Relaxed structures from a DFT study of an O vacancy holding one H in amorphous In-Ga-Zn oxide (In:Ga:Zn = 5:1:3)

They can include metastable forms and reference structures, such as a clean host or a free molecule. Learned potentials proposed many of the starting structures, and made any amorphous part.

A periodic cell (Ga8HIn40O95Zn24, charge +1), relaxed in HSE06:
168
Lattice="12.8931 0 0 0 12.8931 0 0 0 12.8931" pbc="T T T"
In 9.766 8.442 0.024
In 1.016 10.536 0.105
Zn 2.781 5.633 0.211
In 5.693 10.267 0.219
In 6.43 6.872 0.254
O 11.463 1.464 0.368
O 8.8 12.554 0.604
Zn 0.223 4.072 0.696
O 4.313 6.853 0.685
O 4.724 12.021 0.739
O 1.956 12.273 0.814
O 5.853 2.007 1.03
O 1.369 2.443 1.004
O 8.272 7.24 1.112
O 0.197 9.032 1.135
Zn 7.91 1.391 1.21
In 3.459 2.374 1.173
O 6.944 4.844 1.238
O 9.33 2.8 1.278
In 9.126 4.971 1.338
O 1.265 5.569 1.472
O 7.218 10.153 1.582
Zn 0.951 7.448 1.911
O 4.582 9.453 1.853
O 9.967 9.362 1.995
O 10.552 6.308 2.069
In 8.838 11.252 2.245
Ga 4.166 7.727 2.349
In 11 1.798 2.417
H 2.062 4.684 2.397
In 3.56 12.013 2.4
O 12.248 3.705 2.514
Zn 11.817 9.389 2.57
O 3.662 1.189 2.852
O 2.565 3.928 2.891
O 12.872 0.867 3.11
O 7.315 0.991 3.063
Zn 5.548 1.673 3.111
In 9.093 7.587 3.118
O 2.487 7.681 3.061
O 5.294 6.561 3.212
O 9.943 12.847 3.226
In 6.613 5.014 3.303
In 0.975 2.626 3.389
In 11.978 5.64 3.375
In 6.162 9.841 3.382
O 8.622 5.312 3.498
O 12.536 7.684 3.508
O 2.277 11.169 3.824
O 5.14 11.684 3.939
O 5.419 3.465 3.953
O 11.927 10.652 4.144
O 10.135 2.437 4.219
O 7.346 8.19 4.248
Zn 2.758 9.32 4.24
O 8.056 10.86 4.202
Ga 8.598 1.406 4.259
Zn 3.732 4.442 4.293
O 4.621 8.829 4.418
In 0.478 12.251 4.447
Zn 1.836 6.74 4.76
Ga 5.334 7.22 5.044
O 10.082 8.195 4.973
In 9.385 4.205 5.121
In 10.25 11.925 5.104
O 11.219 5.16 5.242
Zn 6.729 12.152 5.265
O 7.812 2.859 5.413
O 3.692 6.143 5.356
In 12.204 8.726 5.354
O 0.799 2.91 5.511
O 6.485 5.611 5.474
O 1.479 8.553 5.516
In 3.682 12.018 5.478
O 1.975 0.247 5.707
O 8.461 0.224 5.69
In 8.317 9.332 5.77
O 11.933 0.036 5.972
O 3.716 3.535 6.114
In 5.931 3.611 6.112
O 5.211 0.29 6.24
Zn 2.422 2.049 6.39
Zn 10.156 6.798 6.415
In 0.234 5.333 6.469
In 12.156 2.104 6.656
O 3.633 10.338 6.698
O 6.769 10.655 6.728
O 9.585 10.783 6.731
O 5.712 7.933 6.781
O 12.595 10.121 6.892
Zn 8.276 1.667 7.038
Ga 3.566 5.223 6.986
O 9.046 5.253 6.984
O 11.989 7.176 7.003
In 7.181 6.448 7.3
In 1.731 9.554 7.296
Ga 5.27 9.662 7.278
O 10.206 2.233 7.401
O 8.658 8.016 7.441
O 6.379 2.37 7.707
O 2.023 5.738 7.725
Zn 12.707 12.088 7.651
O 5.236 5.101 7.781
Ga 5.022 1.081 7.875
Zn 10.938 10.177 7.939
O 12.294 4.017 7.961
Zn 8.102 11.637 7.956
O 3.242 1.546 8.164
O 0.089 1.21 8.413
In 10.121 4.061 8.518
O 1.428 11.35 8.558
O 8.445 0.579 8.699
Zn 11.677 7.303 8.902
O 2.165 8.479 8.981
O 5.112 9.815 9.131
O 11.329 11.787 9.104
In 10.514 0.802 9.224
In 1.939 0.366 9.254
O 6.957 6.822 9.347
O 5.727 0.442 9.424
O 10.813 8.967 9.403
O 8.214 3.906 9.494
In 8.737 8.66 9.474
O 8.113 10.61 9.611
O 10.415 5.814 9.731
In 2.095 6.396 9.727
In 7.107 2.075 9.78
In 5.431 5.237 9.826
In 0.159 3.236 9.925
Zn 5.55 8.171 10.001
Zn 5.357 11.549 9.959
O 10.94 2.692 10.135
O 2.048 4.228 10.095
O 0.035 6.641 10.188
In 2.298 10.128 10.157
O 4.12 6.762 10.3
O 3.295 11.983 10.354
O 5.297 3.264 10.492
In 8.439 5.677 10.66
Zn 11.529 10.539 10.693
O 1.331 1.615 10.901
In 3.262 2.861 10.98
O 0.355 9.586 11.137
O 9.794 0.425 11.171
O 8.667 7.695 11.285
Ga 11.339 5.625 11.396
In 8.457 11.701 11.384
O 6.566 5.439 11.624
Ga 0.229 7.811 11.662
O 6.395 11.786 11.682
O 12.476 4.249 11.798
O 7.648 2.208 11.85
In 9.877 2.51 12.032
O 1.928 7.105 11.976
O 5.715 8.536 11.957
O 10.029 10.393 12.024
Zn 3.67 8.082 12.121
O 3.845 1.305 12.221
O 9.72 4.768 12.174
O 2.954 9.934 12.153
Zn 3.314 12.262 12.244
O 11.476 7.259 12.318
O 12.514 11.959 12.285
Zn 5.699 0.534 12.602
In 6.12 3.606 12.586
In 0.572 0.871 12.826
O 3.84 4.014 12.801
Zn 10.71 12.506 12.774

A periodic cell (Ga8HIn40O95Zn24, charge +1), relaxed in r2SCAN:
168
Lattice="12.8931 0 0 0 12.8931 0 0 0 12.8931" pbc="T T T"
In 9.777 8.45 0.044
Zn 2.823 5.646 0.107
In 1.052 10.523 0.054
In 5.661 10.278 0.198
In 6.417 6.875 0.298
O 11.469 1.458 0.372
O 8.798 12.57 0.597
Zn 0.162 3.985 0.674
O 4.289 6.891 0.688
O 4.739 12.051 0.737
O 1.962 12.251 0.814
O 1.362 2.445 0.953
O 5.863 2.023 1.077
O 8.273 7.241 1.137
O 0.161 9.058 1.108
Zn 7.895 1.398 1.222
O 6.955 4.834 1.234
In 3.451 2.451 1.274
O 9.33 2.792 1.31
In 9.136 4.972 1.347
O 1.257 5.597 1.406
O 7.197 10.142 1.58
Zn 0.937 7.527 1.918
O 4.505 9.528 1.856
O 10.563 6.336 2.05
O 9.951 9.378 2.01
H 1.756 5.087 2.117
In 8.819 11.27 2.242
In 11.016 1.802 2.433
Ga 4.162 7.766 2.366
In 3.559 11.942 2.39
O 12.259 3.729 2.499
Zn 11.802 9.432 2.556
O 2.598 3.877 2.839
O 3.665 1.116 2.884
O 7.32 0.941 3.075
O 12.889 0.905 3.131
Zn 5.538 1.594 3.139
O 5.374 6.604 3.14
In 9.072 7.589 3.135
O 2.468 7.654 3.053
O 9.942 12.862 3.233
In 6.608 4.972 3.296
In 1.026 2.661 3.404
In 11.96 5.658 3.384
In 6.153 9.852 3.387
O 8.634 5.315 3.506
O 12.519 7.712 3.479
O 5.416 3.417 3.948
O 2.261 11.156 3.864
O 5.158 11.677 3.968
O 11.907 10.652 4.139
O 8.085 10.854 4.221
Ga 8.616 1.388 4.262
O 10.173 2.422 4.27
Zn 3.693 4.373 4.257
O 7.303 8.188 4.29
Zn 2.737 9.309 4.279
O 4.588 8.79 4.364
In 0.459 12.261 4.454
Zn 1.856 6.695 4.739
Ga 5.387 7.217 5.002
O 10.062 8.183 4.987
In 9.383 4.196 5.139
In 10.216 11.888 5.107
O 11.229 5.157 5.262
O 3.719 6.119 5.296
In 12.183 8.716 5.345
Zn 6.714 12.165 5.277
O 7.809 2.839 5.399
O 6.489 5.599 5.456
O 1.46 8.494 5.513
In 3.653 12.057 5.473
O 0.777 2.993 5.553
O 8.445 0.213 5.709
O 1.935 0.288 5.738
In 8.291 9.328 5.807
O 11.903 0.024 5.979
O 3.708 3.531 6.115
In 5.922 3.584 6.092
O 5.196 0.329 6.228
Zn 2.395 2.083 6.41
Zn 10.144 6.797 6.442
In 0.232 5.294 6.466
In 12.109 2.1 6.621
O 3.61 10.327 6.655
O 5.698 7.941 6.769
O 6.738 10.668 6.753
O 9.564 10.775 6.775
Ga 3.582 5.238 6.949
O 12.572 10.12 6.883
Zn 8.256 1.657 7.049
O 9.032 5.251 6.994
O 11.995 7.166 6.994
In 7.16 6.434 7.31
In 1.705 9.538 7.281
Ga 5.234 9.664 7.282
O 10.169 2.243 7.399
O 8.662 7.997 7.454
Zn 12.697 12.074 7.642
O 6.383 2.374 7.714
O 2.021 5.74 7.674
O 5.243 5.118 7.774
Ga 5.003 1.1 7.878
O 12.273 4.024 7.975
Zn 10.927 10.159 7.96
Zn 8.082 11.645 7.974
O 3.225 1.58 8.176
O 0.031 1.202 8.412
In 10.098 4.066 8.535
O 1.439 11.34 8.535
O 8.449 0.566 8.718
Zn 11.664 7.3 8.885
O 2.175 8.454 8.957
O 11.336 11.765 9.11
In 1.913 0.366 9.239
In 10.544 0.804 9.219
O 5.006 9.822 9.15
O 5.72 0.436 9.412
O 6.948 6.854 9.361
O 10.814 8.956 9.427
O 8.177 3.923 9.506
In 8.724 8.647 9.494
O 8.047 10.594 9.619
O 10.395 5.837 9.733
In 2.094 6.392 9.696
In 7.104 2.065 9.792
In 5.418 5.231 9.833
In 0.156 3.249 9.911
Zn 5.558 8.186 10.004
Zn 5.376 11.552 9.957
O 10.927 2.712 10.143
O 2.061 4.241 10.079
In 2.407 10.123 10.111
O 0.029 6.629 10.161
O 4.112 6.775 10.314
O 3.302 12.026 10.36
O 5.295 3.246 10.487
In 8.422 5.686 10.688
Zn 11.563 10.553 10.704
O 1.324 1.623 10.884
In 3.251 2.847 10.993
O 0.397 9.585 11.092
O 9.819 0.423 11.171
O 8.659 7.699 11.323
Ga 11.333 5.633 11.392
In 8.456 11.711 11.377
O 6.54 5.451 11.637
Ga 0.225 7.818 11.622
O 6.389 11.818 11.675
O 12.495 4.273 11.789
O 7.642 2.188 11.874
O 5.733 8.537 11.95
In 9.874 2.494 12.046
O 1.917 7.107 11.98
O 10.048 10.408 12.029
Zn 3.68 8.079 12.091
O 3.017 9.933 12.131
O 9.728 4.762 12.18
O 12.514 11.946 12.246
Zn 3.326 12.321 12.246
O 3.851 1.34 12.283
O 11.489 7.264 12.315
Zn 5.714 0.564 12.631
In 6.103 3.602 12.592
In 0.583 0.852 12.812
O 3.851 4.039 12.787
Zn 10.716 12.487 12.779

A periodic cell (Ga8HIn40O95Zn24, charge +1), relaxed in HSE06:
168
Lattice="12.8931 0 0 0 12.8931 0 0 0 12.8931" pbc="T T T"
In 9.756 8.45 0.025
Zn 2.837 5.643 0.107
In 1.009 10.539 0.08
In 5.697 10.264 0.214
In 6.415 6.864 0.261
O 11.462 1.471 0.371
O 8.805 12.561 0.607
Zn 0.149 4.005 0.68
O 4.305 6.872 0.691
O 4.708 11.996 0.724
O 1.933 12.264 0.817
O 1.333 2.461 0.912
O 5.951 1.988 1.032
O 8.253 7.257 1.113
O 0.167 9.069 1.137
Zn 7.926 1.391 1.236
O 6.947 4.842 1.232
In 3.385 2.458 1.278
O 9.339 2.806 1.289
In 9.118 4.973 1.342
O 1.272 5.597 1.404
O 7.209 10.164 1.592
O 4.563 9.465 1.843
Zn 0.938 7.529 1.939
O 9.948 9.376 1.996
H 1.745 5.086 2.119
O 10.533 6.333 2.059
In 8.825 11.272 2.255
In 11.012 1.807 2.425
Ga 4.172 7.737 2.371
In 3.558 11.978 2.389
O 12.241 3.761 2.511
Zn 11.79 9.43 2.574
O 3.715 1.132 2.832
O 2.568 3.85 2.866
O 7.335 0.939 3.089
O 12.888 0.945 3.147
Zn 5.572 1.641 3.091
In 9.069 7.605 3.113
O 2.478 7.651 3.058
O 5.338 6.574 3.185
O 9.967 12.847 3.23
In 6.609 4.995 3.297
In 11.916 5.674 3.408
In 6.155 9.835 3.384
In 0.963 2.72 3.46
O 8.621 5.312 3.501
O 12.515 7.702 3.493
O 2.266 11.161 3.829
O 5.44 3.435 3.947
O 5.141 11.655 3.948
O 10.141 2.445 4.225
O 11.932 10.664 4.15
O 8.067 10.861 4.212
Ga 8.613 1.398 4.273
Zn 3.702 4.358 4.258
O 7.338 8.201 4.256
Zn 2.744 9.312 4.257
O 4.598 8.786 4.374
In 0.478 12.28 4.433
Zn 1.843 6.703 4.759
Ga 5.332 7.195 5.032
O 10.078 8.19 4.971
In 9.367 4.204 5.133
In 10.251 11.913 5.108
O 11.206 5.147 5.267
O 3.7 6.102 5.32
Zn 6.733 12.152 5.262
O 7.815 2.843 5.418
In 12.2 8.721 5.356
O 6.485 5.601 5.472
O 1.472 8.521 5.517
In 3.676 12.031 5.468
O 0.778 2.967 5.586
O 8.475 0.216 5.704
O 1.974 0.272 5.689
In 8.311 9.332 5.779
O 11.932 0.034 5.97
O 3.728 3.514 6.112
In 5.932 3.596 6.1
O 5.214 0.283 6.237
Zn 2.418 2.056 6.398
Zn 10.142 6.802 6.426
In 0.229 5.304 6.476
In 12.136 2.093 6.671
O 3.628 10.327 6.664
O 6.764 10.65 6.733
O 9.584 10.774 6.738
O 5.694 7.931 6.767
O 12.593 10.109 6.895
Zn 8.274 1.66 7.048
Ga 3.575 5.208 6.961
O 9.033 5.258 6.989
O 11.987 7.166 6.994
In 7.164 6.443 7.305
In 1.73 9.547 7.286
Ga 5.26 9.662 7.276
O 10.195 2.243 7.41
O 8.646 8.011 7.444
Zn 12.7 12.075 7.649
O 6.377 2.366 7.704
O 2.03 5.712 7.709
O 5.235 5.102 7.778
Ga 5.019 1.077 7.871
Zn 10.934 10.165 7.944
O 12.286 4.024 7.995
Zn 8.103 11.638 7.959
O 3.238 1.536 8.154
O 0.054 1.182 8.417
In 10.11 4.068 8.528
O 1.441 11.347 8.542
O 8.454 0.575 8.708
Zn 11.668 7.3 8.891
O 2.179 8.479 8.971
O 5.077 9.819 9.132
O 11.322 11.775 9.102
In 1.927 0.37 9.241
In 10.528 0.802 9.232
O 6.938 6.832 9.349
O 5.729 0.437 9.415
O 10.802 8.957 9.406
O 8.19 3.929 9.472
In 8.725 8.658 9.478
O 8.092 10.606 9.613
O 10.402 5.827 9.734
In 2.1 6.397 9.702
In 7.103 2.078 9.773
In 5.416 5.221 9.827
In 0.157 3.267 9.94
Zn 5.526 8.168 10
Zn 5.356 11.553 9.966
O 10.936 2.7 10.147
O 2.056 4.243 10.137
In 2.318 10.137 10.14
O 0.047 6.649 10.16
O 4.108 6.749 10.311
O 3.284 12.008 10.364
O 5.282 3.249 10.497
In 8.416 5.68 10.66
Zn 11.522 10.542 10.693
O 1.329 1.622 10.876
In 3.252 2.851 11.03
O 0.356 9.59 11.115
O 9.802 0.418 11.171
O 8.662 7.692 11.289
Ga 11.303 5.642 11.404
In 8.452 11.709 11.377
O 6.547 5.436 11.625
Ga 0.225 7.814 11.626
O 6.395 11.798 11.686
O 7.681 2.246 11.812
O 12.466 4.29 11.793
In 9.865 2.508 12.033
O 1.919 7.118 11.991
O 5.709 8.536 11.953
O 10.018 10.393 12.019
Zn 3.661 8.113 12.144
O 2.944 9.941 12.139
O 9.706 4.78 12.178
O 3.829 1.335 12.31
O 11.479 7.275 12.309
O 12.499 11.959 12.261
Zn 3.296 12.303 12.252
Zn 5.679 0.529 12.646
In 6.127 3.589 12.585
In 0.567 0.86 12.799
O 3.867 4.021 12.819
Zn 10.704 12.509 12.779
